Relaxed surfaces of FeCo3Ga2 (P4/mmm)

Miller indices refer to the conventional cell with roughly a = 2.9 Å, c = 8.6 Å. A slab's termination, or an adsorbate's site, needn't be the most stable one. Unless it was free, the lattice is the bulk crystal's, which may come from another functional.

A (110) slab (18 Co, 6 Fe and 12 Ga atoms, net moment 30.6 μB), relaxed in r2SCAN:
36
Lattice="4.076 0 0 0 8.4025 0 0 0 24.33" pbc="T T F"
Ga 0 2.771 6.914
Ga 0 5.632 6.914
Fe 0 0 7.148
Co 2.038 1.385 7.136
Co 2.038 4.201 7.087
Co 2.038 7.018 7.136
Fe 2.038 0 9.107
Co 0 1.357 9.117
Ga 2.038 2.805 9.115
Co 0 4.201 9.149
Ga 2.038 5.597 9.115
Co 0 7.046 9.117
Fe 0 0 11.147
Co 2.038 1.355 11.149
Ga 0 2.779 11.147
Ga 0 5.623 11.147
Co 2.038 7.048 11.149
Co 2.038 4.201 11.171
Fe 2.038 0 13.183
Co 0 1.355 13.181
Ga 2.038 2.779 13.183
Co 0 4.201 13.159
Ga 2.038 5.623 13.183
Co 0 7.048 13.181
Fe 0 0 15.223
Co 2.038 1.357 15.213
Ga 0 2.805 15.215
Co 2.038 4.201 15.181
Ga 0 5.597 15.215
Co 2.038 7.046 15.213
Fe 2.038 0 17.182
Co 0 1.385 17.194
Co 0 4.201 17.243
Co 0 7.018 17.194
Ga 2.038 2.771 17.416
Ga 2.038 5.632 17.416

A (103) slab (18 Co, 6 Fe and 12 Ga atoms, net moment 30.3 μB), relaxed in r2SCAN:
36
Lattice="2.8822 0 0 0 12.0567 0 0 0 24.2446" pbc="T T F"
Ga 0 1.885 7.008
Ga 0 5.906 6.974
Co 1.441 7.947 7.147
Fe 0 9.941 7.13
Co 1.441 11.903 7.089
Co 1.441 3.884 7.157
Ga 0 3.888 9.141
Co 1.441 5.919 9.138
Fe 0 7.889 9.073
Co 1.441 9.882 9.078
Ga 0 11.942 9.082
Co 1.441 1.896 9.167
Fe 0 5.852 11.105
Co 1.441 7.83 11.068
Ga 0 9.855 11.108
Co 1.441 11.865 11.113
Ga 0 1.829 11.156
Co 1.441 3.868 11.165
Fe 0 3.793 13.139
Co 1.441 5.777 13.079
Ga 0 7.815 13.089
Co 1.441 9.836 13.132
Ga 0 11.846 13.137
Co 1.441 1.814 13.177
Co 1.441 3.726 15.107
Ga 0 5.757 15.104
Co 1.441 7.749 15.078
Fe 0 1.755 15.171
Ga 0 9.759 15.162
Co 1.441 11.819 15.166
Co 1.441 1.697 17.097
Co 1.441 5.761 17.088
Fe 0 11.76 17.114
Ga 0 7.76 17.237
Co 1.441 9.798 17.155
Ga 0 3.739 17.27

A (001) slab (12 Co, 4 Fe and 8 Ga atoms, net moment 20.6 μB), relaxed in r2SCAN with the first 12 atoms held:
24
Lattice="4.076 0 0 0 4.076 0 0 0 30.9451" pbc="T T F"
Ga 0 0 12.649
Ga 2.038 2.038 12.649
Co 2.038 0 14.061
Co 0 2.038 14.061
Ga 0 0 15.473
Ga 2.038 2.038 15.473
Co 2.038 0 16.905
Co 0 2.038 16.905
Fe 0 0 18.262
Fe 2.038 2.038 18.262
Co 2.038 0 19.62
Co 0 2.038 19.62
Ga 0 0 7.253
Co 2.038 0 8.535
Co 0 2.038 8.535
Fe 2.038 2.038 9.829
Fe 0 0 9.881
Co 2.038 0 11.238
Co 0 2.038 11.238
Ga 2.038 2.038 21.005
Ga 0 0 21.157
Co 2.038 0 22.4
Co 0 2.038 22.4
Ga 2.038 2.038 23.665

A (102) slab (30 Co, 10 Fe and 20 Ga atoms, net moment 52.8 μB), relaxed in r2SCAN:
60
Lattice="2.8822 0 0 0 20.3794 0 0 0 26.0233" pbc="T T F"
Fe 0 20.159 7.16
Co 1.441 18.342 7.558
Co 1.441 8.332 7.673
Ga 0 6.203 7.826
Ga 0 16.306 7.77
Co 1.441 4.274 8.344
Co 1.441 14.361 8.301
Ga 0 2.304 8.477
Ga 0 12.4 8.5
Co 1.441 10.384 8.934
Co 1.441 0.303 8.979
Fe 0 18.691 9.474
Fe 0 8.517 9.554
Co 1.441 6.612 9.934
Co 1.441 16.774 9.878
Ga 0 14.765 10.222
Ga 0 4.605 10.281
Co 1.441 2.62 10.626
Co 1.441 12.792 10.624
Ga 0 0.666 11
Ga 0 10.84 10.972
Co 1.441 19.055 11.405
Co 1.441 8.87 11.471
Fe 0 17.111 11.809
Fe 0 6.926 11.874
Co 1.441 15.174 12.207
Co 1.441 4.991 12.268
Ga 0 2.988 12.616
Ga 0 13.167 12.582
Co 1.441 1.019 13.012
Co 1.441 11.208 13.012
Ga 0 9.25 13.441
Ga 0 19.429 13.407
Co 1.441 7.243 13.816
Co 1.441 17.426 13.755
Fe 0 15.491 14.149
Fe 0 5.306 14.214
Co 1.441 3.362 14.618
Co 1.441 13.546 14.553
Ga 0 1.371 15.024
Ga 0 11.577 15.052
Co 1.441 9.625 15.4
Co 1.441 19.797 15.398
Ga 0 17.812 15.743
Ga 0 7.652 15.801
Co 1.441 5.643 16.145
Co 1.441 15.805 16.089
Fe 0 3.726 16.549
Fe 0 13.9 16.469
Co 1.441 1.734 17.044
Co 1.441 12.033 17.089
Ga 0 10.016 17.523
Ga 0 20.113 17.546
Co 1.441 8.056 17.723
Co 1.441 18.143 17.679
Ga 0 16.214 18.197
Ga 0 6.111 18.254
Co 1.441 14.085 18.35
Co 1.441 4.075 18.466
Fe 0 2.258 18.863
